Relaxed crystal structures

Ta5S8 (C2/m), relaxed in r2SCAN+rVV10:
{"group": "C2/m", "cell": {"a": 25.487, "b": 3.261, "c": 5.747, "beta": 102.03}, "sites": [["Ta", "2a", 0, 0, 0], ["Ta", "4i", 0.1293, 0, 0.1302], ["Ta", "4i", 0.3717, 0, 0.3631], ["S", "4i", 0.0637, 0, 0.7393], ["S", "4i", 0.1914, 0, 0.8587], ["S", "4i", 0.3093, 0, 0.6411], ["S", "4i", 0.4371, 0, 0.7548]]}

FeTa2S6 (C2/m), relaxed in r2SCAN+rVV10:
{"group": "C2/m", "cell": {"a": 5.946, "b": 10.29, "c": 6.276, "beta": 108.49}, "sites": [["Fe", "2a", 0, 0, 0], ["Ta", "4g", 0, 0.3333, 0], ["S", "4i", 0.745, 0, 0.243], ["S", "8j", 0.2494, 0.1681, 0.2427]]}

TaWS4 (Pm), relaxed in r2SCAN+rVV10:
{"group": "Pm", "cell": {"a": 5.65, "b": 3.254, "c": 6.38, "beta": 107.21}, "sites": [["Ta", "1a", 0, 0, 0], ["W", "1b", 0.4918, 0.5, -0.0003], ["S", "1a", 0.574, 0, 0.7488], ["S", "1a", 0.7414, 0, 0.2505], ["S", "1b", 0.0798, 0.5, 0.7433], ["S", "1b", 0.2512, 0.5, 0.2557]]}

TaWS4 (Pmmn), relaxed in r2SCAN+rVV10:
{"group": "Pmmn", "origin": 2, "cell": {"a": 3.256, "b": 12.164, "c": 5.653}, "sites": [["Ta", "2a", 0.25, 0.25, 0.2546], ["W", "2b", 0.25, 0.75, 0.2534], ["S", "4e", 0.25, 0.1243, 0.9127], ["S", "4e", 0.25, 0.8782, 0.5797]]}
